Relaxed structures: Fddd RuGa2(001) on F-43m GaAs(111)B

3 cells of RuGa2(001) on 4 of GaAs(111)B, with [310] along [10-1]; the film is strained by −2.1% and −2.1% in the plane and +1.7% along its normal. The learned potential PET-MAD placed the film on the substrate, for up to three pairs of terminations. DFT then relaxed up to 6 Å on each side of the interface, with the rest of the substrate held and the rest of the film rigid, and the same atoms of each slab alone.

The interface (28 As, 94 Ga and 33 Ru atoms), relaxed in r2SCAN+rVV10:
155
Lattice="7.9899 0 0 -3.9949 6.9194 0 0 0 60.48" pbc="T T F"
Ga 3.992 2.481 7.786
Ga -2.154 5.673 7.786
Ga 2.153 5.671 7.782
As -0.003 0.291 7.869
As -1.746 3.308 7.868
As 1.741 3.31 7.866
As 0 6.915 7.929
Ga 1.993 3.455 10.348
Ga 0.002 0.004 10.351
Ga -1.991 3.454 10.351
Ga 0.003 6.918 10.425
As 1.993 1.155 11.215
As 6.001 1.155 11.216
As 0.002 4.604 11.215
As 3.996 4.611 11.205
Ga 1.998 1.153 13.652
Ga 5.992 1.153 13.652
Ga 0 4.613 13.652
Ga 3.995 4.613 13.652
As 0 2.307 14.467
As 3.995 2.307 14.467
As -1.998 5.766 14.467
As 1.998 5.766 14.467
Ga 0 2.307 16.914
Ga 3.995 2.307 16.914
Ga -1.998 5.766 16.914
Ga 1.998 5.766 16.914
As 0 0 17.729
As 3.995 0 17.729
As -1.997 3.46 17.729
As 1.997 3.46 17.729
Ga 0 0 20.176
Ga 3.995 0 20.176
Ga -1.997 3.46 20.176
Ga 1.997 3.46 20.176
As 1.998 1.153 20.991
As 5.992 1.153 20.991
As 0 4.613 20.991
As 3.995 4.613 20.991
Ga 1.998 1.153 23.438
Ga 5.992 1.153 23.438
Ga 0 4.613 23.438
Ga 3.995 4.613 23.438
As 1.984 5.796 24.174
As -0.062 2.309 24.26
As 4.041 2.271 24.279
As -1.971 5.77 24.317
Ga 1.995 5.908 26.597
Ga -0.3 2.365 26.72
As 2.017 3.483 26.68
Ga 4.159 2.204 26.776
Ga -1.894 5.838 26.812
As -0.003 0.012 27.445
As 5.826 3.642 27.939
As 0.181 6.859 27.933
Ga 1.614 2.657 28.748
Ga 3.876 6.61 29.901
Ga 6.509 1.769 30.536
Ga 3.761 1.905 30.524
Ru 5.262 4.049 30.462
Ga -0.101 4.174 30.525
Ga 2.678 4.382 30.542
Ga -1.594 6.427 30.53
Ru 1.02 6.522 30.479
Ru 1.135 1.818 30.8
Ga 4.445 5.357 32.632
Ga 4.467 0.715 32.742
Ga 1.804 5.358 32.746
Ga 1.821 0.659 32.85
Ru 7.12 0.677 32.814
Ga 0.473 3.03 32.833
Ga 5.824 3.013 32.75
Ru 3.163 3.058 32.771
Ru -0.848 5.304 32.76
Ga -2.206 5.33 34.941
Ga 0.456 0.699 34.993
Ru 3.148 0.707 34.981
Ga 5.798 0.712 34.97
Ru -0.858 3.019 34.985
Ga 1.837 3.031 34.982
Ga 4.477 3.015 34.966
Ga 0.471 5.306 34.968
Ru 3.143 5.319 34.976
Ga 2.468 1.85 37.171
Ga -0.18 1.875 37.17
Ru 5.139 1.863 37.169
Ga -1.527 4.157 37.171
Ru 1.144 4.17 37.169
Ga 3.815 4.181 37.17
Ru -2.851 6.476 37.169
Ga -0.18 6.487 37.17
Ga 2.468 6.463 37.171
Ru 1.144 1.862 39.375
Ga 3.815 1.874 39.374
Ga 6.462 1.851 39.372
Ga -0.18 4.18 39.374
Ga 2.467 4.157 39.372
Ru 5.139 4.168 39.375
Ga -1.528 6.464 39.372
Ru 1.144 6.475 39.375
Ga 3.815 6.487 39.374
Ga 1.818 0.721 41.578
Ga 4.465 0.697 41.578
Ru 7.136 0.71 41.577
Ga 0.47 3.003 41.578
Ru 3.141 3.017 41.577
Ga 5.813 3.028 41.578
Ru -0.854 5.323 41.577
Ga 1.818 5.334 41.578
Ga 4.465 5.31 41.578
Ga 0.469 0.698 43.78
Ru 3.141 0.709 43.782
Ga 5.813 0.721 43.781
Ru -0.854 3.015 43.782
Ga 1.818 3.027 43.781
Ga 4.464 3.004 43.78
Ga -2.177 5.333 43.781
Ga 0.469 5.311 43.78
Ru 3.141 5.322 43.782
Ga 2.468 1.85 45.986
Ga -0.18 1.875 45.985
Ru 5.139 1.863 45.984
Ga -1.527 4.157 45.986
Ru 1.144 4.17 45.984
Ga 3.815 4.181 45.985
Ru -2.851 6.476 45.984
Ga -0.18 6.487 45.985
Ga 2.468 6.463 45.986
Ru 1.144 1.862 48.147
Ru 5.139 4.169 48.147
Ru 1.144 6.475 48.147
Ga 3.819 1.869 48.184
Ga 6.459 1.859 48.184
Ga -0.176 4.175 48.184
Ga 2.464 4.166 48.184
Ga -1.531 6.472 48.184
Ga 3.819 6.482 48.184
Ru 7.134 0.707 50.316
Ru 3.139 3.014 50.316
Ru -0.856 5.32 50.316
Ga 1.79 0.723 50.404
Ga 4.486 0.695 50.404
Ga 0.491 3.001 50.404
Ga 5.785 3.029 50.404
Ga 1.79 5.336 50.404
Ga 4.486 5.308 50.404
Ru 3.139 0.708 52.476
Ru -0.856 3.014 52.476
Ru 3.139 5.321 52.476
Ga 0.441 0.707 52.729
Ga 5.836 0.706 52.723
Ga 1.841 3.012 52.723
Ga 4.436 3.014 52.729
Ga -2.154 5.319 52.723
Ga 0.441 5.32 52.729

The strained slab of Fddd RuGa2(001) alone (66 Ga and 33 Ru atoms), relaxed in r2SCAN+rVV10:
99
Lattice="7.9899 0 0 -3.9949 6.9194 0 0 0 35.84" pbc="T T F"
Ga 6.487 1.818 6.8
Ga 3.803 1.891 6.8
Ga 2.492 4.125 6.8
Ga -0.192 4.197 6.8
Ga -1.503 6.431 6.8
Ga 3.803 6.504 6.8
Ru 1.15 1.855 6.995
Ru 5.145 4.161 6.995
Ru 1.15 6.468 6.995
Ga 1.832 0.687 9.103
Ga 4.464 0.716 9.103
Ru 7.143 0.702 9.13
Ga 0.469 3.022 9.103
Ru 3.148 3.008 9.13
Ga 5.827 2.994 9.103
Ru -0.847 5.315 9.13
Ga 1.832 5.3 9.103
Ga 4.464 5.329 9.103
Ga 0.48 0.691 11.312
Ru 3.148 0.702 11.321
Ga 5.816 0.712 11.313
Ru -0.847 3.008 11.321
Ga 1.821 3.019 11.313
Ga 4.475 2.998 11.312
Ga -2.174 5.325 11.313
Ga 0.48 5.304 11.312
Ru 3.148 5.315 11.321
Ga 2.474 1.842 13.512
Ga -0.173 1.867 13.511
Ru 5.145 1.856 13.511
Ga -1.52 4.149 13.512
Ru 1.15 4.162 13.511
Ga 3.822 4.173 13.511
Ru -2.845 6.469 13.511
Ga -0.173 6.48 13.511
Ga 2.474 6.455 13.512
Ga 6.469 1.843 15.713
Ru 1.151 1.854 15.716
Ga 3.822 1.866 15.715
Ga 2.474 4.15 15.713
Ga -0.173 4.173 15.715
Ru 5.146 4.16 15.716
Ga -1.521 6.456 15.713
Ru 1.151 6.467 15.716
Ga 3.822 6.479 15.715
Ga 1.825 0.714 17.919
Ga 4.472 0.689 17.92
Ru 7.143 0.702 17.918
Ga 0.477 2.996 17.92
Ru 3.148 3.009 17.918
Ga 5.819 3.02 17.919
Ru -0.847 5.315 17.918
Ga 1.825 5.327 17.919
Ga 4.472 5.302 17.92
Ga 0.476 0.69 20.121
Ru 3.148 0.701 20.123
Ga 5.82 0.713 20.123
Ru -0.847 3.007 20.123
Ga 1.825 3.019 20.123
Ga 4.471 2.996 20.121
Ga -2.17 5.326 20.123
Ga 0.476 5.303 20.121
Ru 3.148 5.314 20.123
Ga 2.474 1.842 22.327
Ga -0.173 1.867 22.326
Ru 5.145 1.856 22.326
Ga -1.52 4.149 22.327
Ru 1.15 4.162 22.326
Ga 3.822 4.173 22.326
Ru -2.845 6.469 22.326
Ga -0.173 6.48 22.326
Ga 2.474 6.455 22.327
Ru 1.151 1.855 24.488
Ga 3.826 1.861 24.526
Ga 6.466 1.852 24.525
Ga -0.169 4.167 24.526
Ga 2.471 4.158 24.525
Ru 5.146 4.161 24.488
Ga -1.524 6.464 24.525
Ru 1.151 6.468 24.488
Ga 3.826 6.474 24.526
Ga 1.797 0.715 26.746
Ga 4.493 0.687 26.745
Ru 7.14 0.7 26.658
Ga 0.498 2.994 26.745
Ru 3.145 3.006 26.658
Ga 5.792 3.022 26.746
Ru -0.85 5.313 26.658
Ga 1.797 5.328 26.746
Ga 4.493 5.3 26.745
Ru 3.146 0.7 28.817
Ru -0.849 3.006 28.817
Ru 3.146 5.313 28.817
Ga 0.448 0.7 29.07
Ga 5.843 0.698 29.064
Ga 1.848 3.004 29.064
Ga 4.443 3.006 29.07
Ga -2.147 5.311 29.064
Ga 0.448 5.312 29.07

The interface (28 As, 94 Ga and 33 Ru atoms), relaxed in r2SCAN+rVV10:
155
Lattice="7.9899 0 0 -3.9949 6.9194 0 0 0 60.48" pbc="T T F"
As -2.003 5.761 6.974
Ga -2.003 3.704 8.532
Ga -3.782 6.794 8.54
Ga -0.223 6.79 8.542
As 5.984 1.148 9.061
Ga 1.994 3.463 9.415
As 1.994 1.129 9.68
As -0.03 4.619 9.68
As 4.017 4.624 9.683
Ga 5.992 1.155 11.778
Ga 1.997 1.166 12.101
Ga 0.011 4.606 12.101
Ga 3.985 4.607 12.105
As 0 2.307 12.836
As 3.995 2.307 12.836
As -1.998 5.766 12.836
As 1.998 5.766 12.836
Ga 0 2.307 15.282
Ga 3.995 2.307 15.282
Ga -1.998 5.766 15.282
Ga 1.998 5.766 15.282
As 0 0 16.098
As 3.995 0 16.098
As -1.997 3.46 16.098
As 1.997 3.46 16.098
Ga 0 0 18.544
Ga 3.995 0 18.544
Ga -1.997 3.46 18.544
Ga 1.997 3.46 18.544
As 1.998 1.153 19.36
As 5.992 1.153 19.36
As 0 4.613 19.36
As 3.995 4.613 19.36
Ga 1.998 1.153 21.806
Ga 5.992 1.153 21.806
Ga 0 4.613 21.806
Ga 3.995 4.613 21.806
As 0 2.307 22.621
As 3.995 2.307 22.621
As -1.998 5.766 22.621
As 1.998 5.766 22.621
Ga -2.008 5.767 25.04
Ga -0.033 2.359 25.069
Ga 3.929 2.386 25.11
Ga 2 5.666 25.06
As 3.96 6.918 25.744
As 0.031 6.918 25.756
As -2.024 3.511 25.914
As 1.907 3.434 26.12
Ga 4.13 0.308 28.119
Ga 3.917 6.756 28.126
Ga -1.652 3.706 28.385
Ga 1.878 3.177 28.781
As 2 0.657 29.126
As 6.142 1.282 29.073
As 3.921 4.503 29.104
Ga -0.15 4.292 30.406
Ru 2.418 4.237 31.302
Ga 5.328 4.332 31.331
Ga 1.001 6.53 31.343
Ru 6.392 1.846 31.444
Ga 3.801 1.983 31.448
Ga 0.968 2.064 31.442
Ga 3.773 6.498 31.399
Ru -1.611 6.735 31.443
Ga -0.864 5.346 33.485
Ga 1.749 0.799 33.637
Ru 4.416 0.77 33.633
Ga 7.08 0.778 33.64
Ga 3.071 3.13 33.609
Ga 5.741 3.079 33.596
Ga 1.733 5.375 33.572
Ru 4.415 5.382 33.584
Ru 0.422 3.104 33.656
Ru 0.419 0.768 35.813
Ga 3.094 0.782 35.814
Ga 5.736 0.76 35.818
Ga -0.914 3.097 35.811
Ga 1.746 3.076 35.812
Ru 4.421 3.087 35.803
Ga -2.225 5.383 35.77
Ru 0.417 5.392 35.807
Ga 3.092 5.397 35.795
Ga -0.254 1.915 38.001
Ru 2.417 1.928 38
Ga 5.089 1.94 38
Ru -1.578 4.235 38
Ga 1.094 4.246 38
Ga 3.741 4.222 38.001
Ga -0.254 6.528 38.001
Ru 2.417 6.541 38
Ga -2.901 6.553 38
Ga 1.094 1.939 40.204
Ga 3.741 1.916 40.202
Ru 6.412 1.927 40.205
Ga -0.254 4.222 40.202
Ru 2.417 4.233 40.205
Ga 5.089 4.245 40.204
Ru -1.577 6.54 40.205
Ga 3.741 6.529 40.202
Ga 1.094 6.552 40.204
Ga 1.744 0.762 42.409
Ru 4.415 0.775 42.407
Ga 7.086 0.786 42.408
Ru 0.42 3.082 42.407
Ga 3.091 3.093 42.408
Ga 5.739 3.068 42.409
Ga -0.904 5.399 42.408
Ga 1.744 5.375 42.409
Ru 4.415 5.388 42.407
Ru 0.42 0.774 44.612
Ga 3.092 0.786 44.612
Ga 5.738 0.763 44.61
Ga -0.903 3.092 44.612
Ga 1.743 3.069 44.61
Ru 4.415 3.08 44.612
Ga -2.252 5.376 44.61
Ru 0.42 5.387 44.612
Ga 3.092 5.399 44.612
Ga -0.254 1.915 46.816
Ru 2.417 1.928 46.814
Ga 5.089 1.94 46.815
Ru -1.578 4.235 46.814
Ga 1.094 4.246 46.815
Ga 3.741 4.222 46.816
Ga -0.254 6.528 46.816
Ru 2.417 6.541 46.814
Ga -2.901 6.553 46.815
Ga 1.098 1.934 49.015
Ga 3.738 1.924 49.014
Ru 6.413 1.927 48.977
Ga -0.257 4.231 49.014
Ru 2.418 4.234 48.977
Ga 5.093 4.24 49.015
Ru -1.577 6.54 48.977
Ga 1.098 6.547 49.015
Ga 3.738 6.537 49.014
Ru 4.412 0.773 51.147
Ru 0.417 3.079 51.147
Ru 4.412 5.385 51.147
Ga 1.765 0.76 51.234
Ga 7.059 0.788 51.235
Ga 3.064 3.094 51.235
Ga 5.76 3.066 51.234
Ga -0.931 5.401 51.235
Ga 1.765 5.373 51.234
Ru 0.418 0.773 53.306
Ru 4.413 3.079 53.306
Ru 0.418 5.386 53.306
Ga 3.115 0.771 53.553
Ga 5.71 0.772 53.559
Ga -0.88 3.077 53.553
Ga 1.715 3.079 53.559
Ga -2.28 5.385 53.559
Ga 3.115 5.384 53.553
